Relaxed surfaces of Li6Cu4Si5MgZn4S20 (I-4)

Miller indices refer to the conventional cell with roughly a = 11.9 Å, c = 10.5 Å. A slab's termination, or an adsorbate's site, needn't be the most stable one. Unless it was free, the lattice is the bulk crystal's, which may come from another functional.

A (121) slab (12 Cu, 18 Li, 3 Mg, 60 S, 15 Si and 12 Zn atoms), relaxed in r2SCAN with the first 40 atoms held:
120
Lattice="9.9461 0 0 1.5827 15.8367 0 0 0 27.9201" pbc="T T F"
S 9.164 3.228 11.92
S 3.5 6.398 11.944
S 7.698 9.589 11.927
S 2.146 12.649 11.927
S 4.832 0.05 11.95
Zn 4.9 2.346 12.382
Zn 9.181 5.506 12.399
Zn 3.556 8.692 12.399
Zn 7.831 11.861 12.411
Mg 2.185 15.02 12.398
S 8.362 0.005 13.017
S 2.789 3.144 12.999
S 7.083 6.326 13.023
S 5.711 12.627 12.991
S 1.472 9.46 13.09
Si 8.424 2.068 13.567
Si 2.788 5.211 13.588
Si 7.061 8.404 13.577
Si 1.454 11.525 13.605
Si 5.741 14.684 13.602
S 6.453 2.691 14.079
S 0.786 5.773 14.131
S 9.4 12.122 14.124
S 5.066 8.946 14.152
S 3.779 15.282 14.196
Li 2.015 1.745 14.752
Li 6.319 4.936 14.778
Li 10.624 8.047 14.8
Li 4.973 11.239 14.778
Li 9.298 14.391 14.781
S 8.393 8.745 15.211
S 9.729 2.347 15.254
S 4.077 5.529 15.278
S 2.739 11.881 15.287
S 7.056 14.942 15.255
Li 5.576 1.431 15.968
Cu 9.884 4.575 15.951
Cu 4.188 7.762 15.963
Cu 8.529 10.96 15.958
Cu 2.867 14.1 16
S 0.511 1.272 7.12
S 4.857 4.271 7.086
S 9.095 7.565 7.172
S 3.553 10.765 7.16
S 7.8 13.893 7.194
Mg 4.912 6.47 7.9
Zn 0.557 3.269 8.12
S 8.536 4.379 8.145
Zn 9.159 9.593 8.101
Zn 3.508 12.776 8.129
Zn 6.204 0.069 8.165
S 4.231 1.159 8.213
S 2.831 7.596 8.151
S 7.194 10.71 8.199
S 1.556 13.912 8.166
Si 9.935 0.111 8.755
Si 4.272 3.205 8.753
Si 8.57 6.389 8.807
Si 2.895 9.608 8.753
Si 7.214 12.737 8.809
S 2.297 3.871 9.442
S 10.877 10.242 9.42
S 7.942 0.695 9.476
S 6.597 6.993 9.507
S 5.227 13.347 9.496
Li 7.739 3.023 9.901
Li 2.117 6.19 9.901
Li 6.36 9.323 9.906
Li 10.675 12.544 9.892
Li 5.027 15.658 9.947
S 1.259 0.458 10.491
S 5.526 3.558 10.53
S 9.853 6.673 10.538
S 4.165 9.887 10.534
S 8.479 13.077 10.572
Cu 1.363 2.665 11.164
Cu 5.635 5.77 11.196
Li 9.957 8.964 11.204
Cu 4.298 12.094 11.175
Cu 8.561 15.305 11.166
S 7.75 5.079 16.748
S 6.362 11.494 16.737
S 10.676 14.671 16.738
S 3.355 2.018 16.768
S 2.071 8.339 16.751
Zn 9.065 1.154 17.085
Zn 3.388 4.332 17.099
Mg 7.714 7.485 17.107
Zn 2.042 10.645 17.075
Zn 6.317 13.8 17.076
S 1.3 5.107 17.818
S 5.525 8.289 17.836
S 9.878 11.422 17.802
S 4.24 14.602 17.827
S 6.999 1.881 17.931
Si 2.695 0.836 18.4
Si 7.056 3.962 18.413
Si 1.434 7.175 18.422
Si 5.575 10.361 18.369
Si 9.949 13.494 18.365
S 5.035 4.671 18.838
S 3.586 11.043 18.83
S 7.936 14.206 18.828
S 0.683 1.527 18.872
S 9.374 7.903 18.927
Li 4.663 6.89 19.498
Li 8.808 10.138 19.453
Li 3.263 13.274 19.473
Li 6.003 0.581 19.63
Li 0.394 3.794 19.566
Cu 4.31 2.93 19.816
Cu 8.644 6.128 19.833
Cu 7.193 12.465 19.797
Cu 1.58 15.594 19.832
S 2.482 7.258 20.242
S 10.964 13.592 20.244
S 3.719 0.947 20.27
S 8.069 4.14 20.282
S 6.59 10.484 20.255
Li 2.968 9.477 20.384

A (100) slab (8 Cu, 12 Li, 2 Mg, 40 S, 10 Si and 8 Zn atoms), relaxed in r2SCAN:
80
Lattice="10.5314 0 0 0 11.9329 0 0 0 26.2062" pbc="T T F"
S 9.489 9.258 6.948
Li 4.946 4.916 7.182
S 6.466 2.961 7.294
S 6.378 6.62 7.891
S 3.903 0.882 8.098
Si 10.186 10.655 8.149
S 9.345 0.632 8.154
Zn 7.532 4.795 8.184
S 1.224 6.48 8.495
Li 7.956 8.17 8.549
Cu 5.219 11.263 8.684
Si 5.16 2.417 8.862
S 3.879 4.078 9.312
Cu 10.245 2.22 9.424
Zn 2.109 8.278 9.436
S 9.342 4.269 9.471
S 1.251 10.364 9.502
S 6.547 9.977 9.738
Li 5.256 6.058 9.911
Mg 7.852 0.133 10.073
Li 2.775 0.202 10.057
Si 0.006 5.969 10.112
S 6.336 1.909 10.616
S 9.254 7.642 10.631
S 3.95 7.946 10.748
S 1.274 1.79 10.964
Zn 2.634 3.708 11.226
Li 7.909 3.566 11.324
Cu 10.474 9.529 11.305
Si 5.206 9.561 11.378
S 1.142 5.38 11.842
S 4.004 11.241 11.924
S 9.325 11.472 11.939
S 6.499 5.376 11.963
Cu 5.195 1.243 12.507
Zn 7.881 7.176 12.461
Si 0.027 1.173 12.595
Li 2.596 7.127 12.55
S 6.446 8.954 13.023
S 9.265 2.792 13.14
S 3.999 3.174 13.067
S 1.18 8.945 13.183
Si 5.293 4.794 13.612
Cu 10.46 4.723 13.699
Zn 2.615 10.723 13.745
Li 7.861 10.772 13.656
S 1.233 0.591 14.244
S 4.059 6.428 14.267
S 9.269 6.659 14.283
S 6.408 0.587 14.364
Si 10.472 8.338 14.829
Li 2.643 2.401 14.883
Cu 5.208 8.37 14.902
Zn 7.9 2.258 14.98
S 6.54 4.177 15.242
S 9.216 9.953 15.458
S 1.07 4.058 15.59
S 3.989 10.257 15.575
Mg 2.586 5.833 16.133
Li 8.04 5.765 16.149
Si 5.272 11.93 16.094
Li 10.522 11.841 16.295
S 1.281 7.923 16.468
S 4.077 1.697 16.735
S 6.517 7.535 16.705
Cu 4.98 3.747 16.782
Zn 7.374 9.621 16.77
S 9.145 1.888 16.894
Si 10.426 3.549 17.344
Cu 10.485 6.637 17.522
Li 2.691 9.729 17.657
S 6.49 11.419 17.711
Zn 2.266 1.171 18.023
S 9.169 5.084 18.109
S 4.079 5.335 18.052
Si 4.92 7.245 18.057
S 1.113 11.279 18.315
S 1.2 3.005 18.912
Li 10.211 1.051 19.024
S 4.223 8.642 19.258

A (121) slab (12 Cu, 18 Li, 3 Mg, 60 S, 15 Si and 12 Zn atoms), relaxed in r2SCAN with the first 45 atoms held:
120
Lattice="9.9461 0 0 1.5827 15.8367 0 0 0 28.6501" pbc="T T F"
Cu 1.371 2.684 11.928
Li 9.946 8.991 11.938
Cu 4.309 12.135 11.92
Cu 8.558 15.322 11.933
Cu 5.654 5.824 11.97
S 4.832 0.05 12.68
S 9.164 3.228 12.65
S 3.5 6.398 12.674
S 7.698 9.589 12.657
S 2.146 12.649 12.657
Zn 4.9 2.346 13.112
Zn 9.181 5.506 13.129
Zn 3.556 8.692 13.129
Zn 7.831 11.861 13.141
Mg 2.185 15.02 13.128
S 8.362 0.005 13.747
S 2.789 3.144 13.729
S 5.711 12.627 13.721
S 7.083 6.326 13.753
S 1.472 9.46 13.82
Si 8.424 2.068 14.297
Si 2.788 5.211 14.318
Si 7.061 8.404 14.307
Si 1.454 11.525 14.335
Si 5.741 14.684 14.332
S 6.453 2.691 14.809
S 0.786 5.773 14.861
S 5.066 8.946 14.882
S 9.4 12.122 14.854
S 3.779 15.282 14.926
Li 2.015 1.745 15.482
Li 6.319 4.936 15.508
Li 10.624 8.047 15.53
Li 4.973 11.239 15.508
Li 9.298 14.391 15.511
S 8.393 8.745 15.941
S 9.729 2.347 15.984
S 4.077 5.529 16.008
S 2.739 11.881 16.017
S 7.056 14.942 15.985
Li 5.576 1.431 16.698
Cu 9.884 4.575 16.681
Cu 4.188 7.762 16.693
Cu 8.529 10.96 16.688
Cu 2.867 14.1 16.73
S 0.411 1.185 7.738
S 4.645 4.236 7.693
S 8.998 7.472 7.715
Li 2.5 0.108 7.817
S 3.313 10.754 7.757
S 7.676 13.879 7.784
Cu 6.737 4.084 8.032
Cu 5.401 10.545 8.074
Zn 9.26 9.426 8.704
Zn 0.651 3.127 8.816
Mg 4.786 6.418 8.759
S 2.713 7.541 8.773
S 1.515 13.865 8.791
S 4.282 1.106 8.945
S 8.649 4.329 8.903
S 7.319 10.687 8.949
Zn 7.851 15.788 8.908
Zn 3.434 12.688 8.991
Si 9.871 0.037 9.496
Si 4.226 3.165 9.532
Si 8.569 6.435 9.492
Si 2.831 9.513 9.49
Si 7.228 12.79 9.517
S 10.831 10.244 10.042
S 2.279 3.857 10.129
S 7.931 0.699 10.16
S 6.592 6.952 10.16
S 5.216 13.34 10.16
Li 10.713 12.548 10.743
Li 7.787 3.006 10.797
Li 2.143 6.221 10.753
Li 6.396 9.273 10.775
Li 5.076 15.626 10.845
S 1.25 0.453 11.094
S 9.838 6.68 11.148
S 4.137 9.882 11.125
S 5.518 3.579 11.15
S 8.473 13.107 11.2
S 3.377 2.037 17.378
S 7.752 5.1 17.366
S 2.067 8.345 17.383
S 6.367 11.487 17.368
S 10.681 14.687 17.365
Zn 9.073 1.109 17.949
Zn 3.505 4.263 18.042
Mg 7.73 7.464 17.955
Zn 2.154 10.596 17.999
Zn 6.41 13.706 17.997
S 1.355 5.086 18.419
S 5.544 8.272 18.448
S 9.949 11.422 18.428
S 4.294 14.594 18.455
S 7.006 1.909 18.555
Si 2.813 0.841 19.106
Si 7.037 3.993 19.105
Si 1.511 7.157 19.138
Si 5.658 10.342 19.137
Si 9.942 13.497 19.057
S 0.768 1.557 19.528
S 5.103 4.661 19.617
S 9.461 7.95 19.587
S 3.683 10.979 19.604
S 8 14.129 19.58
Li 6.012 0.552 20.275
Li 0.593 3.84 20.329
Li 4.768 6.973 20.285
Li 8.993 10.256 20.304
Li 3.483 13.215 20.259
Cu 8.752 6.165 20.501
Cu 1.684 15.603 20.466
S 3.818 1.061 20.845
S 6.772 10.482 20.829
S 11.09 13.59 20.836
S 8.197 4.156 20.878
S 2.542 7.225 20.871

A (312) slab (16 Cu, 24 Li, 4 Mg, 80 S, 20 Si and 16 Zn atoms), relaxed in r2SCAN with the first 60 atoms held:
160
Lattice="9.9461 0 0 1.2051 24.5781 0 0 0 26.4505" pbc="T T F"
Cu 5.788 0.982 10.963
Li 9.344 2.195 10.987
Si 2.917 3.401 11.003
Zn 6.486 4.642 10.975
Cu 10.008 5.892 11.014
Li 3.627 7.118 10.956
Si 7.158 8.339 10.987
Zn 0.765 9.564 10.997
Cu 4.292 10.766 10.979
Li 7.807 12.019 11.001
Si 1.417 13.234 11.011
Mg 4.973 14.484 10.987
Cu 8.546 15.716 10.992
Li 2.11 16.914 11.005
Si 5.673 18.188 10.965
Zn 9.178 19.4 10.98
Li 2.788 20.628 10.987
Li 6.349 21.884 10.985
Si 9.886 23.112 10.968
Zn 3.464 24.329 10.994
S 2.899 3.386 13.131
S 7.157 8.394 13.135
S 5.651 18.205 13.115
S 9.948 23.13 13.103
S 1.448 13.312 13.156
S 5.923 1.153 13.294
S 6.618 4.544 13.296
S 10.163 6.012 13.345
S 3.493 7.235 13.305
S 0.782 9.459 13.323
S 4.419 10.903 13.306
S 8.657 15.823 13.324
S 9.234 19.269 13.315
S 3.532 24.175 13.326
S 9.251 2.228 13.364
S 7.705 12.09 13.362
S 5.012 14.349 13.4
S 2.002 16.995 13.374
S 2.89 20.738 13.417
S 6.167 21.849 13.351
Si 7.255 2.651 14.032
Zn 0.814 3.864 14.047
Si 1.522 7.575 14.035
Cu 8.576 10.023 14.03
Zn 9.273 13.683 14.043
Li 6.415 16.159 14.023
Cu 7.079 19.807 14.046
Cu 0.183 0.18 14.059
Li 3.692 1.377 14.073
Li 4.37 5.092 14.054
Li 7.931 6.348 14.052
Zn 5.046 8.792 14.062
Li 2.185 11.236 14.054
Si 5.705 12.442 14.07
Cu 2.85 14.934 14.081
Si 9.946 17.381 14.054
Zn 3.553 18.605 14.065
Li 10.595 21.061 14.068
Si 4.205 22.276 14.079
Mg 7.761 23.525 14.054
S 3.47 0.967 7.01
S 7.768 5.898 7.013
S 2.157 10.865 7.003
S 6.135 15.778 7.008
S 10.393 20.679 7.007
S 0.443 3.563 7.077
S 1.505 7.567 7.106
S 5.773 12.404 7.129
S 8.921 13.686 7.067
S 9.915 17.328 7.102
S 3.184 18.473 7.106
S 4.221 22.208 7.149
S 7.146 2.567 7.167
S 4.802 8.597 7.163
S 7.44 23.371 7.166
Li 1.916 22.402 7.73
Li 9.181 7.628 7.819
Li 3.517 12.584 7.799
Li 7.628 17.467 7.783
Li 4.894 2.655 7.853
Si 8.45 4.1 7.905
Si 2.788 9.085 7.876
Li 10.142 11.782 7.938
Si 6.963 14.031 7.877
Si 1.184 18.902 7.89
Si 5.439 23.795 7.923
Cu 1.804 2.03 8.041
Mg 1.595 5.404 8.022
Cu 4.49 16.863 8.025
Zn 7.242 0.559 8.137
Cu 6.116 6.969 8.056
Zn 5.772 10.394 8.111
Zn 9.964 15.355 8.144
Zn 4.285 20.175 8.076
Cu 8.755 21.745 8.072
S 7.137 14.077 10.04
S 1.294 18.934 10.045
S 8.582 4.233 10.077
S 2.85 9.143 10.065
S 1.882 22.812 10.146
S 5.551 23.91 10.095
S 4.901 3.062 10.239
S 9.142 7.971 10.238
S 3.364 12.831 10.221
S 7.651 17.783 10.232
S 5.058 20.087 10.214
S 7.944 0.437 10.292
S 1.617 1.872 10.299
S 2.235 5.308 10.321
S 5.859 6.788 10.313
S 6.461 10.242 10.279
S 0.756 15.149 10.285
S 4.321 16.707 10.289
S 8.569 21.561 10.331
S 10.042 11.706 10.354
S 7.213 2.637 16.195
S 1.558 7.575 16.195
S 5.645 12.436 16.221
S 9.885 17.437 16.209
S 4.189 22.346 16.238
S 0.208 0.433 16.343
S 8.622 10.315 16.302
S 7.099 20.12 16.326
S 0.924 3.816 16.365
S 7.788 6.355 16.434
S 5.166 8.728 16.359
S 9.429 13.677 16.351
S 2.91 15.206 16.369
S 6.239 16.277 16.438
S 3.6 18.601 16.38
S 3.583 1.498 16.501
Cu 8.693 4.314 16.535
S 4.463 5.348 16.526
Cu 3.001 9.293 16.544
S 2.059 11.315 16.503
Zn 3.47 13.062 16.544
Zn 7.673 17.991 16.527
S 10.47 21.165 16.496
S 7.852 23.498 16.493
Zn 5.038 3.209 16.646
Cu 1.423 19.118 16.551
Zn 1.98 22.874 16.561
Cu 5.675 24.021 16.59
Mg 9.266 8.147 16.88
Li 7.178 14.137 17.065
Si 1.53 1.913 17.316
Li 2.274 5.506 17.343
Si 5.841 6.864 17.35
Si 9.939 11.772 17.271
Si 4.248 16.707 17.308
Li 8.055 0.617 17.435
Li 6.507 10.395 17.42
Li 0.798 15.386 17.371
Li 4.999 20.256 17.442
Si 8.43 21.552 17.367
S 9.697 11.787 19.242
S 1.35 1.978 19.282
S 5.928 7.179 19.304
S 4.135 16.756 19.281
S 8.269 21.457 19.331

A (120) slab (16 Cu, 24 Li, 4 Mg, 80 S, 20 Si and 16 Zn atoms), relaxed in r2SCAN with the first 60 atoms held:
160
Lattice="10.5314 0 0 0 26.6828 0 0 0 27.7166" pbc="T T F"
Si 5.231 0.002 12.519
Zn 2.636 2.652 12.525
Li 7.871 2.658 12.509
Li 0 5.337 12.524
Si 5.266 5.337 12.524
Zn 2.636 8.021 12.524
Li 7.871 8.016 12.539
Cu 0.016 10.67 12.497
Si 5.231 10.671 12.529
Zn 2.63 13.342 12.54
Li 7.926 13.327 12.535
Si 5.301 16.015 12.526
Cu 10.515 15.982 12.527
Mg 2.633 18.678 12.524
Li 7.899 18.678 12.524
Si 5.301 21.341 12.522
Cu 10.515 21.374 12.521
Zn 2.63 24.014 12.508
Li 7.926 24.029 12.513
Cu 0.016 0.003 12.552
S 4.047 14.759 13.743
S 6.559 22.552 13.738
S 3.972 25.469 13.73
S 6.484 1.218 13.774
S 4.048 4.059 13.75
S 6.484 6.563 13.802
S 4.046 9.386 13.775
S 6.43 11.945 13.754
S 6.486 17.261 13.811
S 4.101 20.116 13.796
S 1.219 1.45 13.942
S 9.367 9.235 13.921
S 1.22 12.09 13.906
S 9.311 19.965 13.941
S 1.218 22.789 13.915
S 9.238 3.882 13.987
S 1.294 6.799 13.978
S 9.313 14.592 13.974
S 1.165 17.406 13.963
S 9.313 25.292 13.966
Li 2.605 0.011 15.207
Zn 7.902 0.016 15.192
Cu 5.282 2.666 15.165
Si 10.497 2.666 15.198
Li 2.661 5.322 15.203
Zn 7.896 5.337 15.208
Si 0.035 8.01 15.195
Cu 5.25 7.977 15.195
Li 2.633 10.673 15.192
Mg 7.899 10.673 15.192
Si 0.035 13.336 15.19
Cu 5.25 13.369 15.19
Li 2.661 16.024 15.182
Zn 7.896 16.009 15.176
Cu 5.282 18.681 15.22
Si 10.497 18.68 15.187
Li 2.605 21.336 15.178
Zn 7.902 21.33 15.193
Si 0 24.014 15.192
Li 5.266 24.014 15.192
Li 0.671 20.571 7.758
Cu 0.035 26.625 8.187
Cu 0.034 10.725 8.254
S 1.387 1.567 8.396
S 1.313 6.985 8.41
S 1.364 17.953 8.359
S 1.389 22.794 8.449
S 9.276 3.642 8.498
S 1.412 12.324 8.48
S 9.265 24.958 8.455
S 9.192 9.131 8.604
S 9.265 14.42 8.577
S 9.126 19.741 8.566
Li 2.217 16.144 9.576
Si 0.109 2.617 9.737
Si 0.135 7.955 9.73
Si 0.148 23.881 9.704
Li 2.537 26.631 9.678
Li 2.503 5.562 9.799
Li 2.536 10.658 9.793
Si 0.069 13.323 9.778
Si 0.046 18.686 9.759
Zn 8.533 5.077 9.976
Li 2.556 21.518 10.015
Zn 8.423 21.126 10.124
Mg 8.262 26.361 10.149
Zn 8.461 15.694 10.196
Zn 8.353 10.315 10.338
Li 5.895 12.794 10.339
Cu 5.321 2.671 10.812
Cu 5.324 18.597 10.756
S 1.321 3.867 11
S 1.234 25.209 11.037
S 9.449 1.451 11.144
S 9.331 6.829 11.056
S 1.226 9.246 11.112
S 6.397 9.528 11.142
S 1.241 14.593 11.093
S 9.404 17.47 11.132
S 1.152 19.988 11.092
S 9.386 22.837 11.113
S 3.917 1.149 11.24
S 6.623 4.283 11.175
S 9.376 12.134 11.157
S 6.565 14.868 11.203
S 3.957 17.045 11.166
S 6.576 20.234 11.167
S 6.348 25.458 11.205
S 4.061 6.559 11.3
S 3.966 11.876 11.278
S 4.112 22.595 11.311
S 9.312 6.814 16.391
S 9.267 17.455 16.381
S 9.312 22.804 16.398
S 4.162 1.195 16.532
S 9.18 1.522 16.475
S 1.088 3.888 16.487
S 1.341 9.085 16.536
S 4.123 11.886 16.542
S 9.228 12.28 16.499
S 1.227 14.535 16.454
S 6.494 14.775 16.545
S 4.107 17.236 16.517
S 1.147 19.9 16.469
S 1.364 25.058 16.522
S 6.481 4.06 16.551
S 4.122 6.512 16.608
S 6.437 9.377 16.607
S 6.51 20.089 16.583
S 4.064 22.513 16.628
S 6.584 25.473 16.683
Cu 0.082 10.734 16.925
Cu 0.055 26.673 16.881
Zn 3.084 13.642 17.447
Zn 2.949 18.937 17.416
Mg 2.975 2.948 17.577
Zn 3.315 8.288 17.661
Zn 3.32 24.254 17.752
Si 5.385 0.071 17.949
Li 7.769 7.919 17.914
Si 5.3 16.003 17.902
Li 7.846 18.6 17.875
Li 7.742 23.785 17.934
Si 5.453 5.391 17.966
Si 5.378 10.726 17.991
Si 5.373 21.347 17.967
Li 7.83 2.89 18.089
Li 7.657 13.433 18.113
S 3.973 14.898 19.058
S 3.898 20.177 19.075
S 6.686 1.121 19.249
S 3.976 4.355 19.208
S 6.785 6.262 19.205
S 3.964 9.69 19.181
S 6.709 11.68 19.188
S 6.659 16.99 19.187
S 4.027 25.727 19.2
S 6.528 22.352 19.28
Cu 5.276 18.585 19.423
Cu 5.305 2.715 19.506
